Relaxed structures from a DFT study of Ni at the coincidence interface of Cu(111) with N-terminated WC-type TaN(0001)

They can include metastable forms and reference structures, such as a clean host or a free molecule. Learned potentials proposed many of the starting structures, and made any amorphous part.

A slab (Cu84N36NiTa27, net moment 0.6 μB), relaxed in r2SCAN with the first 30 atoms held:
148
Lattice="7.5849 4.3791 0 -7.5849 4.3791 0 0 0 35.15" pbc="T T F"
Ta 0.838 1.462 13.418
Ta -1.683 2.925 13.418
Ta 3.374 2.925 13.418
Ta -4.218 4.389 13.418
Ta 0.839 4.39 13.418
Ta 5.895 4.39 13.418
Ta -1.69 5.841 13.418
Ta 3.366 5.841 13.418
Ta 0.846 7.304 13.418
N -3.373 2.926 14.565
N 1.684 2.925 14.565
N -0.845 7.305 14.565
N -0.845 1.466 14.683
N -5.901 4.385 14.675
N -0.845 4.385 14.675
N 4.212 4.385 14.675
N -3.373 5.845 14.683
N 1.684 5.845 14.683
Cu 0.448 0.782 16.236
Cu -0.899 2.927 16.236
Cu 4.157 2.927 16.236
Cu -4.612 5.067 16.236
Cu 0.445 5.067 16.236
Cu 5.502 5.067 16.236
Cu -2.08 5.161 16.236
Cu 2.977 5.161 16.236
Cu 1.629 7.306 16.236
Cu -3.373 2.926 16.441
Cu 1.684 2.925 16.441
Cu -0.845 7.305 16.441
Ni -0.002 0.005 5.633
N -0.851 1.477 6.442
N -5.888 4.385 6.442
N -0.851 7.293 6.443
N -3.386 2.902 6.471
N 1.688 2.932 6.489
N -0.818 4.385 6.471
N 4.204 4.385 6.489
N 1.688 5.837 6.489
N -3.386 5.867 6.471
Ta 3.374 2.918 7.505
Ta -1.704 2.953 7.54
Ta -4.185 4.385 7.54
Ta 0.831 4.386 7.506
Ta -1.703 5.818 7.54
Ta 3.374 5.854 7.506
Ta 0.844 1.472 7.599
Ta 5.891 4.386 7.599
Ta 0.844 7.299 7.6
N -0.843 1.463 9.095
N -3.369 2.933 9.105
N 1.68 2.92 9.106
N -5.905 4.386 9.095
N -0.853 4.386 9.104
N 4.219 4.386 9.106
N -3.369 5.838 9.104
N 1.68 5.851 9.106
N -0.843 7.308 9.096
Ta 0.841 1.467 10.516
Ta -1.688 2.926 10.506
Ta 3.369 2.925 10.503
Ta -4.216 4.385 10.506
Ta 0.841 4.385 10.503
Ta 5.897 4.385 10.516
Ta -1.687 5.845 10.507
Ta 3.369 5.846 10.503
Ta 0.841 7.305 10.516
N -0.845 1.467 11.933
N -3.374 2.924 11.922
N 1.685 2.928 11.924
N -5.901 4.385 11.932
N -0.843 4.385 11.927
N 4.209 4.385 11.929
N -3.374 5.846 11.928
N 1.685 5.843 11.93
N -0.845 7.304 11.927
Cu -5.902 4.384 18.298
Cu -0.846 4.384 18.298
Cu 4.211 4.384 18.298
Cu -2.103 2.175 18.366
Cu 0.398 2.2 18.365
Cu 2.953 2.175 18.366
Cu -3.359 4.401 18.365
Cu 1.698 4.401 18.365
Cu 6.755 4.401 18.365
Cu -2.131 6.579 18.365
Cu 0.425 6.554 18.366
Cu 2.926 6.579 18.365
Cu -0.846 1.466 20.435
Cu 1.679 1.458 20.411
Cu -4.642 3.66 20.411
Cu -2.103 3.656 20.411
Cu 0.414 3.66 20.411
Cu 2.954 3.656 20.411
Cu 5.471 3.66 20.411
Cu -3.374 5.845 20.435
Cu -0.849 5.837 20.411
Cu 1.682 5.845 20.435
Cu 4.208 5.837 20.411
Cu 0.426 8.035 20.411
Cu 0.42 0.735 22.487
Cu -3.373 2.925 22.474
Cu -0.844 2.928 22.486
Cu 1.684 2.925 22.474
Cu 4.212 2.928 22.486
Cu -4.639 5.114 22.487
Cu -2.108 5.114 22.486
Cu 0.418 5.114 22.486
Cu 2.949 5.114 22.486
Cu 5.474 5.114 22.487
Cu -0.844 7.304 22.474
Cu 1.684 7.307 22.486
Cu -2.109 2.196 24.548
Cu 0.421 2.197 24.549
Cu 2.947 2.196 24.549
Cu -3.373 4.384 24.549
Cu 1.684 4.384 24.549
Cu 6.74 4.384 24.549
Cu -2.108 6.576 24.549
Cu 0.419 6.575 24.549
Cu 2.949 6.576 24.549
Cu -5.901 4.385 24.551
Cu -0.845 4.385 24.551
Cu 4.212 4.385 24.551
Cu -0.843 1.467 26.608
Cu 1.685 1.467 26.609
Cu -4.635 3.656 26.609
Cu -2.107 3.656 26.609
Cu 0.422 3.657 26.609
Cu 2.95 3.656 26.609
Cu 5.478 3.656 26.609
Cu -3.371 5.846 26.608
Cu -0.843 5.846 26.609
Cu 1.686 5.846 26.608
Cu 4.214 5.846 26.609
Cu 0.421 8.036 26.609
Cu 0.42 0.736 28.65
Cu -3.372 2.926 28.65
Cu -0.844 2.926 28.651
Cu 1.685 2.926 28.65
Cu 4.213 2.926 28.651
Cu -4.636 5.115 28.651
Cu -2.108 5.115 28.65
Cu 0.42 5.115 28.651
Cu 2.949 5.115 28.65
Cu 5.477 5.115 28.651
Cu -0.844 7.305 28.65
Cu 1.684 7.305 28.651
